Relaxed crystal structures

Li2CoO2F (P-3m1), relaxed in r2SCAN+U:
{"group": "P-3m1", "cell": {"a": 2.809, "c": 13.947}, "sites": [["Li", "1a", 0, 0, 0], ["Li", "1b", 0, 0, 0.5], ["Li", "2d", "1/3", "2/3", 0.1651], ["Co", "2d", "1/3", "2/3", 0.6672], ["O", "2c", 0, 0, 0.2594], ["O", "2d", "1/3", "2/3", 0.4061], ["F", "2d", "1/3", "2/3", 0.9173]]}

LiCoO2 (R-3m), relaxed in r2SCAN+U:
{"group": "R-3m", "cell": {"a": 2.863, "c": 16.399}, "sites": [["Li", "3a", 0, 0, 0], ["Co", "3b", 0, 0, 0.5], ["O", "6c", 0, 0, 0.1069]]}

Li2CoO2F (Cm), relaxed in r2SCAN+U:
{"group": "Cm", "cell": {"a": 4.859, "b": 2.806, "c": 14.328, "beta": 98.52}, "sites": [["Li", "2a", 0, 0, 0], ["Li", "2a", 0.1894, 0, 0.6701], ["Li", "2a", 0.4037, 0, 0.1625], ["Li", "2a", 0.7789, 0, 0.3292], ["Co", "2a", 0.595, 0, 0.8359], ["Co", "2a", 0.7847, 0, 0.5065], ["O", "2a", 0.0873, 0, 0.4341], ["O", "2a", 0.2934, 0, 0.9085], ["O", "2a", 0.4829, 0, 0.579], ["O", "2a", 0.8969, 0, 0.7639], ["F", "2a", 0.1091, 0, 0.2456], ["F", "2a", 0.7028, 0, 0.0826]]}

Li2CoO2F (R3m), no spin, relaxed in r2SCAN+U:
{"group": "R3m", "cell": {"a": 2.822, "c": 42.772}, "sites": [["Li", "3a", 0, 0, 0], ["Li", "3a", 0, 0, 0.1173], ["Li", "3a", 0, 0, 0.5597], ["Li", "3a", 0, 0, 0.2802], ["Co", "3a", 0, 0, 0.398], ["Co", "3a", 0, 0, 0.8404], ["O", "3a", 0, 0, 0.0418], ["O", "3a", 0, 0, 0.7557], ["O", "3a", 0, 0, 0.4837], ["O", "3a", 0, 0, 0.198], ["F", "3a", 0, 0, 0.9226], ["F", "3a", 0, 0, 0.6433]]}

LiCoO2 (P63mc), no spin, relaxed in r2SCAN+U:
{"group": "P6_3mc", "cell": {"a": 2.82, "c": 19.305}, "sites": [["Li", "2b", "1/3", "2/3", 0], ["Li", "2b", "1/3", "2/3", 0.2593], ["Co", "2b", "1/3", "2/3", 0.6439], ["Co", "2a", 0, 0, 0.3859], ["O", "2b", "1/3", "2/3", 0.0935], ["O", "2a", 0, 0, 0.1983], ["O", "2b", "1/3", "2/3", 0.8346], ["O", "2b", "1/3", "2/3", 0.4404]]}

LiCoO2 (R3m), no spin, relaxed in r2SCAN+U:
{"group": "R3m", "cell": {"a": 2.824, "c": 43.845}, "sites": [["Li", "3a", 0, 0, 0], ["Li", "3a", 0, 0, 0.1139], ["Li", "3a", 0, 0, 0.8867], ["Co", "3a", 0, 0, 0.7302], ["Co", "3a", 0, 0, 0.5036], ["Co", "3a", 0, 0, 0.2836], ["O", "3a", 0, 0, 0.0415], ["O", "3a", 0, 0, 0.421], ["O", "3a", 0, 0, 0.8144], ["O", "3a", 0, 0, 0.1943], ["O", "3a", 0, 0, 0.9282], ["O", "3a", 0, 0, 0.641]]}

Li2CoGaO4 (P63mc), relaxed in r2SCAN+U:
{"group": "P6_3mc", "cell": {"a": 2.877, "c": 19.485}, "sites": [["Li", "2b", "1/3", "2/3", 0], ["Li", "2b", "1/3", "2/3", 0.264], ["Ga", "2b", "1/3", "2/3", 0.6444], ["Co", "2a", 0, 0, 0.3888], ["O", "2b", "1/3", "2/3", 0.0928], ["O", "2a", 0, 0, 0.2033], ["O", "2b", "1/3", "2/3", 0.8389], ["O", "2b", "1/3", "2/3", 0.4418]]}

Li2CoRhO4 (Pmc21), relaxed in r2SCAN+U:
{"group": "Pmc2_1", "cell": {"a": 2.938, "b": 5.143, "c": 9.928}, "sites": [["Li", "2a", 0, 0.003, 0.997], ["Li", "2b", 0.5, 0.5015, 0.0027], ["Co", "2a", 0, 0.3333, 0.2851], ["Rh", "2b", 0.5, 0.8341, 0.2838], ["O", "2a", 0, 0.0188, 0.1839], ["O", "2b", 0.5, 0.486, 0.1889], ["O", "2a", 0, 0.6483, 0.3964], ["O", "2b", 0.5, 0.1793, 0.393]]}

Li2CoRhO4 (Pm), no spin, relaxed in r2SCAN+U:
{"group": "Pm", "cell": {"a": 5.111, "b": 2.891, "c": 9.68, "beta": 97.56}, "sites": [["Li", "1b", 0.996, 0.5, 0.997], ["Li", "1a", 0.5214, 0, -0.0024], ["Li", "1a", 0.1055, 0, 0.4961], ["Li", "1b", 0.6061, 0.5, 0.4967], ["Co", "1a", 0.7122, 0, 0.2527], ["Co", "1a", 0.499, 0, 0.7407], ["Rh", "1b", 0.2115, 0.5, 0.2508], ["Rh", "1b", -0.0004, 0.5, 0.7412], ["O", "1a", -0.0088, 0, 0.1383], ["O", "1b", 0.5308, 0.5, 0.1452], ["O", "1a", 0.4235, 0, 0.3627], ["O", "1b", 0.8935, 0.5, 0.3604], ["O", "1a", 0.7851, 0, 0.6295], ["O", "1b", 0.3181, 0.5, 0.6329], ["O", "1a", 0.2127, 0, 0.8538], ["O", "1b", 0.6796, 0.5, 0.8496]]}

LiCoO2 (P63mc), no spin, relaxed in r2SCAN+U:
{"group": "P6_3mc", "cell": {"a": 2.832, "c": 9.905}, "sites": [["Li", "2a", 0, 0, 0], ["Co", "2b", "1/3", "2/3", 0.2829], ["O", "2a", 0, 0, 0.1863], ["O", "2b", "1/3", "2/3", 0.8905]]}

LiCoO2 (P63mc), relaxed in r2SCAN+U:
{"group": "P6_3mc", "cell": {"a": 2.82, "c": 19.305}, "sites": [["Li", "2b", "1/3", "2/3", 0], ["Li", "2b", "1/3", "2/3", 0.2593], ["Co", "2b", "1/3", "2/3", 0.6439], ["Co", "2a", 0, 0, 0.3859], ["O", "2b", "1/3", "2/3", 0.0935], ["O", "2a", 0, 0, 0.1983], ["O", "2b", "1/3", "2/3", 0.8346], ["O", "2b", "1/3", "2/3", 0.4404]]}

LiCoO2 (P63mc), relaxed in r2SCAN:
{"group": "P6_3mc", "cell": {"a": 2.822, "c": 19.232}, "sites": [["Li", "2b", "1/3", "2/3", 0], ["Li", "2b", "1/3", "2/3", 0.2595], ["Co", "2b", "1/3", "2/3", 0.6442], ["Co", "2a", 0, 0, 0.3861], ["O", "2b", "1/3", "2/3", 0.094], ["O", "2a", 0, 0, 0.1985], ["O", "2b", "1/3", "2/3", 0.835], ["O", "2b", "1/3", "2/3", 0.4405]]}
